Relaxed structures: P63mc ZnO(0001)A on P63/mmc InGaO3(0001)

4 cells of ZnO(0001)A on 4 of InGaO3(0001), with [1-210] along [11-20]; the film is strained by +2.8% and +2.8% in the plane and −2.9% along its normal. The learned potential PET-MAD placed the film on the substrate, for up to three pairs of terminations. DFT then relaxed up to 6 Å on each side of the interface, with the rest of the substrate held and the rest of the film rigid, and the same atoms of each slab alone.

The strained slab of P63mc ZnO(0001)A alone (36 O and 36 Zn atoms), relaxed in r2SCAN+rVV10:
72
Lattice="-6.643 0 0 3.3215 -5.753 0 0 0 35.84" pbc="T T F"
O -1.698 -5.242 7
Zn -1.698 -3.525 8.017
Zn -3.533 -0.35 8.016
Zn 0.137 -0.35 8.017
O -1.699 -1.408 8.383
Zn 1.623 -3.327 8.639
O -3.403 -4.261 8.813
O 0.006 -4.261 8.813
O -5.02 -1.46 8.813
Zn -1.699 -1.411 10.444
Zn -3.33 -4.305 10.775
Zn -0.069 -4.305 10.775
Zn -5.021 -1.376 10.776
O -1.699 -3.28 11.227
O -3.318 -0.476 11.227
O -0.08 -0.476 11.227
O 1.622 -3.329 11.251
Zn -1.699 -3.33 13.216
Zn 1.623 -3.33 13.216
Zn -3.36 -0.454 13.216
Zn -0.038 -0.454 13.216
O -3.361 -4.289 13.75
O -0.039 -4.289 13.75
O -5.021 -1.413 13.75
O -1.7 -1.413 13.75
Zn -3.36 -4.289 15.742
Zn -0.038 -4.289 15.742
Zn -5.02 -1.413 15.742
Zn -1.699 -1.413 15.742
O -1.698 -3.331 16.274
O 1.623 -3.331 16.274
O -3.359 -0.454 16.274
O -0.037 -0.454 16.274
Zn -1.699 -3.33 18.266
Zn 1.623 -3.33 18.266
Zn -3.36 -0.454 18.266
Zn -0.038 -0.454 18.266
O -3.361 -4.289 18.799
O -0.039 -4.289 18.799
O -5.021 -1.413 18.799
O -1.7 -1.413 18.799
Zn -3.36 -4.289 20.791
Zn -0.038 -4.289 20.791
Zn -5.02 -1.413 20.791
Zn -1.699 -1.413 20.791
O -1.698 -3.331 21.324
O 1.623 -3.331 21.324
O -3.359 -0.454 21.324
O -0.037 -0.454 21.324
Zn -1.699 -3.33 23.315
Zn 1.623 -3.33 23.315
Zn -3.36 -0.454 23.315
Zn -0.038 -0.454 23.315
O -3.361 -4.289 23.849
O -0.039 -4.289 23.849
O -5.021 -1.413 23.849
O -1.7 -1.413 23.849
Zn -3.361 -4.317 25.827
Zn -0.038 -4.29 25.826
Zn -5.044 -1.398 25.827
Zn -1.674 -1.399 25.827
O -1.686 -3.338 26.387
O 1.608 -3.336 26.389
O -0.038 -0.453 26.35
O -3.36 -0.438 26.39
Zn -4.748 -3.169 28.326
Zn -1.974 -3.175 28.325
Zn -3.358 -0.769 28.328
Zn -0.038 -0.453 28.402
O -3.364 -4.322 28.832
O -5.05 -1.392 28.831
O -1.669 -1.397 28.83

The interface (12 Ga, 12 In, 72 O and 36 Zn atoms), relaxed in r2SCAN+rVV10:
132
Lattice="-6.643 0 0 3.3215 -5.753 0 0 0 56" pbc="T T F"
O -2.057 -3.109 7.014
O -3.718 -0.233 7.014
Ga -1.288 -4.582 7.715
Ga -2.949 -1.706 7.715
O -1.617 -4.769 9.496
O -3.278 -1.892 9.496
O 1.619 -4.818 9.579
O -0.042 -1.941 9.579
In 1.618 -2.9 10.534
In -0.043 -0.024 10.534
In 0.03 -5.734 10.691
In -1.631 -2.858 10.691
O -3.312 -3.828 11.621
O -4.972 -0.952 11.621
O -0.011 -3.84 11.698
O -1.672 -0.963 11.698
Ga -3.322 -3.835 13.615
Ga 0 -3.835 13.615
O -1.661 -2.877 13.615
O 1.661 -2.877 13.615
Ga -4.982 -0.959 13.615
Ga -1.661 -0.959 13.615
O -3.322 0 13.615
O 0 0 13.615
O -3.322 -3.835 15.57
O 0 -3.835 15.57
O -4.982 -0.959 15.57
O -1.661 -0.959 15.57
In -1.661 -2.877 16.622
In 1.661 -2.877 16.622
In -3.322 0 16.622
In 0 0 16.622
O -1.661 -4.794 17.673
O 1.661 -4.794 17.673
O -3.322 -1.918 17.673
O 0 -1.918 17.673
Ga -1.661 -4.794 19.629
Ga 1.661 -4.794 19.629
O -1.661 -2.877 19.629
O 1.661 -2.877 19.629
Ga -3.322 -1.918 19.629
Ga 0 -1.918 19.629
O -3.322 0 19.629
O 0 0 19.629
O 1.62 -4.779 21.533
O -1.642 -4.829 21.569
O -0.017 -1.926 21.574
O -3.283 -1.905 21.666
In -0.01 -0.013 22.393
In -1.669 -2.881 22.718
In 1.631 -2.9 22.662
In -0.044 -5.736 22.773
O -3.324 -3.97 23.625
O -0.062 -3.796 23.633
O -1.588 -0.584 23.82
O -4.9 -1.139 23.922
Ga 2.413 -4.918 24.986
O 1.634 -3.477 25.765
Ga -5.316 -1.635 25.806
O -6.493 -0.228 25.969
Zn 0.876 -3.898 27.587
Zn -0.788 -0.906 27.641
Zn -2.431 -3.898 27.693
O 0.951 -1.915 27.741
O -0.759 -4.743 27.926
O -2.289 -2.01 27.887
O 2.546 -4.759 28.148
Zn -2.394 -1.905 29.84
Zn 1.019 -1.875 29.787
Zn -0.709 -4.822 29.871
Zn 2.589 -4.782 30.1
O 0.921 -3.775 30.45
O -0.679 -0.987 30.43
O -2.36 -3.823 30.465
O -4.016 -0.958 30.457
Zn -2.363 -3.824 32.43
Zn 0.958 -3.824 32.43
Zn -4.024 -0.947 32.43
Zn -0.703 -0.947 32.43
O -0.704 -4.783 32.964
O 2.618 -4.783 32.964
O -2.365 -1.906 32.964
O 0.957 -1.906 32.964
Zn -0.703 -4.783 34.956
Zn 2.619 -4.783 34.956
Zn -2.363 -1.906 34.956
Zn 0.958 -1.906 34.956
O -2.363 -3.824 35.489
O 0.959 -3.824 35.489
O -4.024 -0.947 35.489
O -0.702 -0.947 35.489
Zn -2.363 -3.824 37.48
Zn 0.958 -3.824 37.48
Zn -4.024 -0.947 37.48
Zn -0.703 -0.947 37.48
O -0.704 -4.783 38.014
O 2.618 -4.783 38.014
O -2.365 -1.906 38.014
O 0.957 -1.906 38.014
Zn -0.703 -4.783 40.005
Zn 2.619 -4.783 40.005
Zn -2.363 -1.906 40.005
Zn 0.958 -1.906 40.005
O -2.363 -3.824 40.538
O 0.959 -3.824 40.538
O -4.024 -0.947 40.538
O -0.702 -0.947 40.538
Zn -2.363 -3.824 42.529
Zn 0.958 -3.824 42.529
Zn -4.024 -0.947 42.529
Zn -0.703 -0.947 42.529
O -0.704 -4.783 43.063
O 2.618 -4.783 43.063
O -2.365 -1.906 43.063
O 0.957 -1.906 43.063
Zn 0.958 -1.906 45.012
Zn -0.73 -4.766 45.055
Zn 2.648 -4.765 45.054
Zn -2.364 -1.939 45.054
O 0.958 -3.823 45.528
O -4.024 -0.946 45.528
O -0.705 -0.945 45.527
O -2.363 -3.823 45.762
Zn 0.957 -3.678 47.481
Zn -4.149 -1.016 47.482
Zn -0.582 -1.015 47.481
Zn -2.365 -3.822 47.806
O 0.956 -1.903 48.089
O -0.602 -4.84 48.183
O 2.511 -4.839 48.183
O -2.367 -1.785 48.181
Zn 0.955 -5.739 48.962

The strained slab of P63mc ZnO(0001)A alone (36 O and 36 Zn atoms), relaxed in r2SCAN+rVV10:
72
Lattice="-6.643 0 0 3.3215 -5.753 0 0 0 34.56" pbc="T T F"
Zn -2.346 -3.816 6.663
Zn 0.933 -3.817 6.664
Zn -0.708 -0.98 6.664
O 2.614 -4.789 6.843
O -0.707 -4.704 6.872
O -2.299 -1.951 6.872
O 0.883 -1.953 6.873
Zn -0.708 -4.844 8.814
Zn -2.416 -1.887 8.814
Zn 0.999 -1.887 8.815
Zn 2.614 -4.791 8.947
O -2.371 -3.833 9.395
O 0.955 -3.833 9.395
O -4.03 -0.955 9.44
O -0.708 -0.953 9.396
Zn -2.368 -3.835 11.389
Zn 0.953 -3.835 11.389
Zn -4.029 -0.958 11.389
Zn -0.707 -0.958 11.389
O -0.709 -4.794 11.923
O 2.613 -4.794 11.923
O -2.369 -1.917 11.923
O 0.952 -1.917 11.923
Zn -0.708 -4.794 13.914
Zn 2.614 -4.794 13.914
Zn -2.368 -1.917 13.914
Zn 0.953 -1.917 13.914
O -2.368 -3.835 14.447
O 0.954 -3.835 14.447
O -4.028 -0.958 14.447
O -0.707 -0.958 14.447
Zn -2.368 -3.835 16.438
Zn 0.953 -3.835 16.438
Zn -4.029 -0.958 16.438
Zn -0.707 -0.958 16.438
O -0.709 -4.794 16.972
O 2.613 -4.794 16.972
O -2.369 -1.917 16.972
O 0.952 -1.917 16.972
Zn -0.708 -4.794 18.964
Zn 2.614 -4.794 18.964
Zn -2.368 -1.917 18.964
Zn 0.953 -1.917 18.964
O -2.368 -3.835 19.497
O 0.954 -3.835 19.497
O -4.028 -0.958 19.497
O -0.707 -0.958 19.497
Zn -2.368 -3.835 21.488
Zn 0.953 -3.835 21.488
Zn -4.029 -0.958 21.488
Zn -0.707 -0.958 21.488
O -0.709 -4.794 22.022
O 2.613 -4.794 22.022
O -2.369 -1.917 22.022
O 0.952 -1.917 22.022
Zn -0.735 -4.777 24.013
Zn 2.643 -4.777 24.013
Zn -2.369 -1.95 24.013
Zn 0.953 -1.917 23.971
O 0.953 -3.834 24.487
O -4.029 -0.957 24.487
O -0.71 -0.956 24.486
O -2.368 -3.834 24.721
Zn 0.952 -3.689 26.44
Zn -4.154 -1.027 26.44
Zn -0.587 -1.026 26.44
Zn -2.37 -3.833 26.765
O 0.951 -1.914 27.047
O -0.607 -4.851 27.142
O 2.506 -4.85 27.141
O -2.372 -1.796 27.139
Zn 0.95 -5.75 27.92
